Relaxed surfaces of K4Zn2Ge9Sn12 (P42/mmc)

Miller indices refer to the conventional cell with roughly a = 11.6 Å, c = 11.6 Å. A slab's termination, or an adsorbate's site, needn't be the most stable one. Unless it was free, the lattice is the bulk crystal's, which may come from another functional.

A (101) slab (36 Ge, 16 K, 48 Sn and 8 Zn atoms), relaxed in r2SCAN:
108
Lattice="11.5635 0 0 0 16.3811 0 0 0 31.941" pbc="T T F"
K 8.741 3.962 8.337
Zn 8.725 12.321 8.418
Ge 9.38 16.331 8.435
Sn 0.082 1.459 8.475
Ge 3.265 8.281 8.529
Ge 8.04 8.293 8.598
Sn 5.66 7.196 8.842
K 11.55 9.76 9.004
Sn 6.968 10.678 9.293
Sn 1.822 13.542 9.289
Sn 10.491 13.961 9.269
Ge 1.958 16.251 9.253
Ge 11.519 6.225 9.453
Sn 4.055 10.699 9.464
Sn 5.688 4.664 10.239
K 5.691 14.305 10.158
Zn 5.927 2.006 10.254
Sn 0.067 3.685 10.42
Sn 8.262 0.926 10.712
Sn 2.157 7.15 10.771
Sn 9.29 7.131 10.757
Sn 3.594 1.04 10.957
Ge 9.446 13.335 11.735
Ge 7.847 5.094 11.822
Ge 7.934 11.293 11.761
Ge 2.206 3.107 11.931
Ge 9.413 3.119 11.863
Ge 3.624 5.153 11.875
K 11.541 0.075 12.029
Ge 3.575 11.296 12.035
Ge 2.192 13.35 11.952
K 5.757 8.272 12.138
Sn 9.293 9.217 12.807
Sn 8.035 15.355 12.847
Sn 2.182 9.181 12.897
Sn 3.604 15.384 13.007
Sn 11.529 12.864 13.347
Sn 5.846 11.785 13.398
K 11.465 6.007 13.861
Ge 11.512 10.253 13.889
Zn 5.842 14.362 13.911
K 5.938 2.039 14.047
Sn 10.115 2.577 14.413
Sn 4.327 5.687 14.409
Sn 7.219 5.682 14.382
Sn 1.444 2.587 14.455
Ge 9.405 0.032 14.917
Ge 7.921 8.237 14.909
Ge 2.174 0.054 15.007
Ge 3.602 8.23 14.974
Sn 0.005 14.913 15.434
Sn 5.767 9.767 15.46
Zn 8.661 4.134 15.949
K 3.034 12.338 15.87
Zn 2.903 4.14 15.992
K 8.529 12.317 16.071
Sn 11.558 9.741 16.507
Sn 5.796 14.888 16.481
Ge 9.39 8.22 16.934
Ge 3.642 0.037 17.031
Ge 7.962 0.043 16.967
Ge 2.158 8.242 17.024
Sn 7.237 2.586 17.532
Sn 1.449 5.697 17.528
Sn 10.12 5.686 17.486
Sn 4.345 2.591 17.559
K 5.626 6.234 17.894
Zn 5.722 10.293 18.03
K 0.098 2.266 18.08
Ge 0.052 14.402 18.052
Sn 5.718 12.869 18.543
Sn 0.035 11.79 18.594
Sn 7.959 9.27 18.934
Sn 9.382 15.474 19.044
Sn 3.528 9.3 19.094
Sn 2.27 15.438 19.134
K 5.807 0.002 19.803
K 0.023 8.198 19.912
Ge 7.989 13.358 19.906
Ge 9.357 5.166 20.01
Ge 9.371 11.305 19.988
Ge 7.94 3.121 20.066
Ge 3.716 3.18 20.119
Ge 2.151 5.155 20.078
Ge 2.117 11.32 20.206
Ge 3.629 13.362 20.18
Sn 7.97 7.233 20.984
Sn 2.274 1.142 21.184
Sn 9.406 1.124 21.17
Sn 3.301 7.348 21.229
Sn 11.496 4.588 21.521
Sn 5.876 3.61 21.702
Zn 5.637 6.268 21.687
K 5.873 10.35 21.783
Ge 0.044 2.049 22.488
Sn 7.508 13.956 22.477
Sn 4.595 13.976 22.648
Ge 9.606 8.403 22.688
Sn 1.072 10.694 22.672
Sn 9.742 11.113 22.652
K 0.013 14.894 22.937
Sn 5.904 1.078 23.099
Ge 3.523 16.362 23.343
Ge 8.299 16.374 23.412
Sn 11.482 6.815 23.466
Ge 2.183 8.324 23.506
Zn 2.839 12.334 23.523
K 2.822 4.312 23.604

A (101) slab (36 Ge, 16 K, 48 Sn and 8 Zn atoms), relaxed in r2SCAN:
108
Lattice="11.5635 0 0 0 16.3811 0 0 0 31.941" pbc="T T F"
K 8.756 4.07 8.34
Zn 8.728 12.319 8.411
Ge 9.359 16.336 8.436
Sn 0.051 1.457 8.515
Ge 3.269 8.281 8.549
Ge 8.051 8.274 8.594
Sn 5.657 7.192 8.835
K 11.554 9.756 9.014
Ge 1.957 16.26 9.241
Sn 6.986 10.663 9.281
Sn 1.815 13.55 9.269
Sn 10.484 13.969 9.259
Sn 4.062 10.721 9.429
Ge 11.521 6.231 9.477
K 5.693 14.269 10.166
Zn 5.92 2.018 10.251
Sn 5.687 4.671 10.252
Sn 0.063 3.691 10.439
Sn 8.252 0.934 10.716
Sn 9.291 7.142 10.771
Sn 2.16 7.151 10.786
Sn 3.586 1.04 10.95
Ge 9.445 13.336 11.727
Ge 7.849 5.1 11.83
Ge 7.936 11.29 11.758
Ge 2.205 3.109 11.938
Ge 9.408 3.121 11.872
Ge 3.623 5.154 11.885
Ge 2.196 13.347 11.936
K 11.54 0.064 12.033
Ge 3.583 11.291 12.013
K 5.756 8.278 12.128
Sn 9.296 9.225 12.816
Sn 8.034 15.352 12.845
Sn 2.186 9.188 12.899
Sn 3.604 15.382 12.999
Sn 11.532 12.867 13.334
Sn 5.846 11.782 13.39
K 11.471 6.012 13.859
Ge 11.517 10.259 13.895
Zn 5.841 14.359 13.908
K 5.93 2.042 14.046
Sn 10.115 2.573 14.419
Sn 4.33 5.695 14.413
Sn 7.219 5.688 14.387
Sn 1.439 2.582 14.459
Ge 9.403 0.027 14.917
Ge 7.924 8.24 14.914
Ge 2.173 0.048 15.001
Ge 3.606 8.238 14.976
Sn 0.005 14.91 15.427
Sn 5.773 9.771 15.46
K 3.033 12.326 15.865
Zn 2.904 4.138 15.99
Zn 8.66 4.135 15.951
K 8.531 12.329 16.076
Sn 11.558 9.745 16.514
Sn 5.79 14.884 16.481
Ge 9.391 8.226 16.94
Ge 3.639 0.034 17.027
Ge 7.958 0.036 16.965
Ge 2.16 8.246 17.024
Sn 7.234 2.579 17.528
Sn 1.448 5.701 17.522
Sn 10.125 5.691 17.482
Sn 4.344 2.586 17.554
K 5.634 6.231 17.895
Zn 5.723 10.296 18.033
Ge 0.046 14.396 18.046
K 0.092 2.261 18.082
Sn 0.031 11.788 18.607
Sn 5.718 12.872 18.551
Sn 7.959 9.272 18.942
Sn 9.377 15.466 19.042
Sn 3.529 9.302 19.096
Sn 2.268 15.43 19.125
K 5.808 16.377 19.813
K 0.023 8.209 19.908
Ge 7.981 13.363 19.928
Ge 9.359 5.164 20.003
Ge 9.368 11.308 20.005
Ge 7.94 3.119 20.056
Ge 3.715 3.174 20.111
Ge 2.156 5.153 20.069
Ge 2.119 11.319 20.214
Ge 3.627 13.365 20.183
Sn 7.977 7.234 20.991
Sn 2.273 1.132 21.169
Sn 9.404 1.122 21.155
Sn 3.312 7.339 21.225
Sn 11.501 4.582 21.502
Sn 5.876 3.603 21.689
Zn 5.644 6.256 21.69
K 5.871 10.385 21.775
Ge 0.042 2.042 22.464
Sn 7.501 13.933 22.512
Ge 9.607 8.395 22.7
Sn 1.08 10.685 22.682
Sn 9.748 11.105 22.672
Sn 4.578 13.991 22.66
K 0.009 14.899 22.927
Sn 5.907 1.081 23.106
Ge 3.512 0 23.347
Sn 11.512 6.817 23.426
Ge 8.295 16.374 23.392
Ge 2.205 8.319 23.505
Zn 2.836 12.335 23.53
K 2.807 4.204 23.601

A (101) slab (36 Ge, 16 K, 48 Sn and 8 Zn atoms), relaxed in r2SCAN with the first 44 atoms held:
108
Lattice="11.5635 0 0 0 16.3811 0 0 0 31.4188" pbc="T T F"
Sn 2.243 9.251 12.905
Sn 9.321 9.251 12.905
Sn 3.581 15.387 12.9
Sn 7.982 15.387 12.9
Sn 5.782 11.797 13.402
Sn 0 12.878 13.352
K 5.782 2.082 13.923
Ge 0 10.273 13.923
Zn 5.782 14.376 13.915
K 0 6.049 14.051
Sn 1.445 2.586 14.425
Sn 10.119 2.586 14.425
Sn 4.335 5.69 14.412
Sn 7.229 5.69 14.412
Ge 2.174 0.052 14.941
Ge 9.39 0.052 14.941
Ge 3.627 8.229 14.955
Ge 7.936 8.229 14.955
Sn 5.782 9.757 15.448
Sn 0 14.944 15.411
Zn 2.902 4.137 15.97
Zn 8.662 4.137 15.97
K 3.072 12.327 15.97
K 8.491 12.327 15.97
Sn 0 9.711 16.53
Sn 5.782 14.898 16.493
Ge 3.627 0.044 16.986
Ge 7.936 0.044 16.986
Ge 2.174 8.222 17
Ge 9.39 8.222 17
Sn 4.335 2.584 17.529
Sn 7.229 2.584 17.529
Sn 1.445 5.687 17.516
Sn 10.119 5.687 17.516
K 0 2.224 17.89
K 5.782 6.191 18.018
Zn 5.782 10.279 18.026
Ge 0 14.382 18.018
Sn 5.782 12.858 18.539
Sn 0 11.777 18.589
Sn 3.581 9.267 19.041
Sn 7.982 9.267 19.041
Sn 2.243 15.404 19.036
Sn 9.321 15.404 19.036
K 2.785 4.181 8.389
K 8.778 4.181 8.389
Zn 2.906 12.341 8.359
Zn 8.658 12.341 8.359
Ge 2.33 0.215 8.486
Ge 9.234 0.215 8.486
Ge 3.385 8.104 8.55
Ge 8.178 8.104 8.55
Sn 0 1.461 8.777
Sn 5.782 7.046 8.882
Sn 4.361 10.483 9.307
Sn 7.202 10.483 9.307
Sn 1.413 14.189 9.257
Sn 10.151 14.189 9.257
Ge 0 6.298 9.511
K 0 10.335 9.988
K 5.782 14.262 10.225
Zn 5.782 1.968 10.312
Sn 5.782 4.611 10.346
Sn 0 3.797 10.562
Sn 3.427 1.013 10.826
Sn 8.137 1.013 10.826
Sn 2.207 7.178 10.823
Sn 9.356 7.178 10.823
Ge 3.623 11.293 11.811
Ge 7.941 11.293 11.811
Ge 2.155 13.379 11.778
Ge 9.409 13.379 11.778
Ge 2.184 3.128 11.93
Ge 9.38 3.128 11.93
Ge 3.648 5.146 11.885
Ge 7.916 5.146 11.885
K 0 0.035 12.03
K 5.782 8.28 12.123
K 5.782 0.078 19.753
K 0 8.167 19.788
Ge 3.655 3.149 20.064
Ge 7.909 3.149 20.064
Ge 2.15 5.146 20.071
Ge 9.413 5.146 20.071
Ge 2.171 11.305 20.1
Ge 9.392 11.305 20.1
Ge 3.608 13.342 20.059
Ge 7.956 13.342 20.059
Sn 2.186 1.129 21.074
Sn 9.377 1.129 21.074
Sn 3.417 7.278 21.134
Sn 8.147 7.278 21.134
Sn 0 4.57 21.634
Sn 5.782 3.588 21.682
Zn 5.782 6.228 21.782
K 5.782 10.397 21.829
K 0 14.482 22.321
Ge 0 1.95 22.533
Sn 4.301 13.855 22.621
Sn 7.262 13.855 22.621
Ge 4.116 0.099 22.708
Ge 7.447 0.099 22.708
Sn 1.479 10.927 22.699
Sn 10.085 10.927 22.699
Ge 1.549 8.274 22.78
Ge 10.014 8.274 22.78
Sn 5.782 1.773 24.003
Sn 0 6.443 23.974

A (111) slab (36 Ge, 16 K, 48 Sn and 8 Zn atoms), relaxed in r2SCAN with the first 45 atoms held:
108
Lattice="16.3533 0 0 8.1767 14.1944 0 0 0 29.7606" pbc="T T F"
Sn 9.763 9.238 12.744
Sn 3.067 1.218 12.784
Ge 12.278 8.325 12.783
Sn 15.821 11.002 12.772
Ge 15.325 13.647 12.806
Ge 9.204 13.662 12.784
K 22.358 10.768 13.105
Zn 18.39 3.601 13.203
Ge 8.177 7.145 13.209
K 16.353 7.145 13.209
Zn 18.39 10.689 13.216
K 6.004 3.523 13.314
Ge 9.204 0.628 13.635
Ge 15.325 0.643 13.613
Sn 15.821 3.288 13.647
Ge 12.278 5.965 13.635
Sn 19.42 13.072 13.634
Sn 9.763 5.052 13.675
Sn 13.774 9.823 14.445
Sn 9.763 11.622 14.424
Sn 5.11 0.041 14.454
Ge 20.428 7.141 14.464
K 12.265 2.419 14.88
Sn 3.067 4.797 15.306
Sn 6.591 7.411 15.337
Sn 18.932 9.209 15.316
Ge 12.278 11.892 15.297
Sn 8.709 1.55 16.114
Ge 9.204 4.195 16.148
Ge 15.325 4.21 16.126
Sn 13.286 5.96 16.126
Ge 20.428 13.067 16.125
Sn 22.944 13.98 16.086
K 2.172 1.315 16.446
Zn 14.317 8.343 16.545
Zn 6.14 1.237 16.558
Ge 8.177 11.887 16.551
K 16.353 11.887 16.551
K 10.349 8.265 16.656
Sn 5.11 3.62 16.976
Ge 7.149 5.37 16.976
Ge 17.381 5.386 16.954
Sn 16.886 8.031 16.989
Sn 6.591 9.795 17.017
Ge 20.428 10.708 16.977
K 4.093 7.033 8.289
Sn 11.165 9.396 8.376
Ge 12.295 11.822 8.446
Sn 10.745 13.969 8.424
Sn 14.922 12.188 8.455
Sn 16.947 6.174 9.217
Sn 21.307 10.64 9.219
Ge 8.459 2.316 9.549
Sn 6.663 4.316 9.672
Ge 17.192 8.634 9.93
Ge 6.992 9.232 9.91
K 10.463 5.929 10.026
K 16.741 2.344 10.142
Ge 4.287 3.542 10.085
K 18.208 12.932 10.114
Zn 14.524 6.196 10.184
Sn 13.177 8.445 10.229
Ge 9.278 10.113 10.223
Sn 8.832 12.765 10.241
Zn 22.569 12.752 10.154
Sn 6.652 0.329 10.27
Ge 4.068 1.11 10.257
Ge 15.257 10.156 10.253
Sn 18.873 5.185 11.14
Sn 6.6 6.858 11.078
Sn 19.437 9.479 11.106
Ge 12.209 2.425 11.297
K 12.333 11.935 11.711
Sn 13.248 0.105 11.976
Sn 9.636 2.689 11.963
Sn 13.752 4.413 11.998
Ge 20.464 7.17 11.977
Sn 10.774 0.421 17.76
Sn 14.89 2.144 17.797
Sn 11.273 4.753 17.79
Ge 12.229 11.861 17.784
K 20.378 7.103 18.055
Ge 12.308 2.421 18.396
Sn 13.783 13.855 18.62
Sn 13.268 9.572 18.65
Sn 9.761 12.144 18.707
Ge 4.099 3.724 19.488
Sn 17.868 4.515 19.492
Sn 7.53 6.259 19.516
Ge 7.065 8.911 19.536
Ge 17.444 8.891 19.497
Sn 19.535 10.59 19.534
Zn 10.15 6.331 19.613
Zn 18.152 12.82 19.566
K 7.748 2.454 19.674
K 14.471 6.18 19.692
Ge 3.945 1.302 19.833
Ge 9.352 9.766 19.848
Ge 15.515 10.423 19.801
K 22.317 13.051 19.785
Sn 1.514 0.591 19.906
Ge 16.067 2.528 20.211
Sn 15.721 12.866 20.518
Sn 11.42 8.43 20.552
Sn 5.573 5.092 21.31
Sn 17.772 6.866 21.297
Ge 20.396 7.245 21.323
Sn 21.551 9.654 21.397

A (111) slab (36 Ge, 16 K, 48 Sn and 8 Zn atoms), relaxed in r2SCAN with the first 45 atoms held:
108
Lattice="16.3533 0 0 8.1767 14.1944 0 0 0 29.7606" pbc="T T F"
Sn 9.763 9.238 12.744
Sn 3.067 1.218 12.784
Ge 12.278 8.325 12.783
Sn 15.821 11.002 12.772
Ge 15.325 13.647 12.806
Ge 9.204 13.662 12.784
K 22.358 10.768 13.105
Zn 18.39 3.601 13.203
Ge 8.177 7.145 13.209
K 16.353 7.145 13.209
Zn 18.39 10.689 13.216
K 6.004 3.523 13.314
Ge 9.204 0.628 13.635
Ge 15.325 0.643 13.613
Sn 15.821 3.288 13.647
Ge 12.278 5.965 13.635
Sn 19.42 13.072 13.634
Sn 9.763 5.052 13.675
Sn 13.774 9.823 14.445
Sn 9.763 11.622 14.424
Sn 5.11 0.041 14.454
Ge 20.428 7.141 14.464
K 12.265 2.419 14.88
Sn 3.067 4.797 15.306
Sn 6.591 7.411 15.337
Sn 18.932 9.209 15.316
Ge 12.278 11.892 15.297
Sn 8.709 1.55 16.114
Ge 9.204 4.195 16.148
Ge 15.325 4.21 16.126
Sn 13.286 5.96 16.126
Ge 20.428 13.067 16.125
Sn 22.944 13.98 16.086
K 2.172 1.315 16.446
Zn 14.317 8.343 16.545
Zn 6.14 1.237 16.558
Ge 8.177 11.887 16.551
K 16.353 11.887 16.551
K 10.349 8.265 16.656
Sn 5.11 3.62 16.976
Ge 7.149 5.37 16.976
Ge 17.381 5.386 16.954
Sn 16.886 8.031 16.989
Sn 6.591 9.795 17.017
Ge 20.428 10.708 16.977
K 4.088 7.043 8.294
Sn 11.163 9.39 8.376
Ge 12.297 11.815 8.444
Sn 10.749 13.962 8.431
Sn 14.923 12.187 8.461
Sn 16.938 6.173 9.225
Sn 21.312 10.65 9.23
Ge 8.455 2.32 9.563
Sn 6.662 4.311 9.698
Ge 17.192 8.636 9.926
Ge 6.994 9.236 9.91
K 10.531 5.839 9.991
K 16.719 2.343 10.142
Ge 4.276 3.544 10.071
K 18.224 12.953 10.107
Zn 14.52 6.183 10.207
Sn 13.176 8.439 10.226
Ge 9.281 10.115 10.224
Sn 8.827 12.765 10.242
Zn 22.562 12.768 10.172
Sn 6.652 0.331 10.271
Ge 4.069 1.113 10.257
Ge 15.254 10.153 10.254
Sn 18.872 5.186 11.142
Sn 6.602 6.863 11.076
Sn 19.435 9.481 11.104
Ge 12.21 2.429 11.191
K 12.333 11.93 11.709
Sn 13.237 0.126 11.982
Sn 9.662 2.686 11.965
Sn 13.746 4.397 12.007
Ge 20.464 7.172 11.976
Sn 10.768 0.415 17.761
Sn 14.891 2.144 17.799
Sn 11.274 4.751 17.789
Ge 12.235 11.862 17.785
K 20.376 7.104 18.056
Ge 12.309 2.416 18.379
Sn 13.796 13.849 18.626
Sn 13.269 9.571 18.656
Sn 9.765 12.148 18.705
Ge 4.096 3.725 19.491
Sn 17.868 4.516 19.493
Sn 7.526 6.259 19.517
Ge 7.069 8.911 19.534
Ge 17.448 8.888 19.499
Sn 19.538 10.589 19.535
Zn 10.144 6.32 19.616
Zn 18.155 12.818 19.576
K 7.754 2.454 19.672
K 14.477 6.174 19.688
Ge 3.934 1.304 19.79
Ge 9.356 9.77 19.839
Ge 15.519 10.413 19.805
K 22.336 13.036 19.781
Sn 1.512 0.576 19.935
Ge 16.072 2.528 20.213
Sn 11.416 8.423 20.546
Sn 15.723 12.861 20.528
Sn 5.579 5.082 21.316
Sn 17.777 6.862 21.299
Ge 20.4 7.233 21.324
Sn 21.55 9.644 21.395
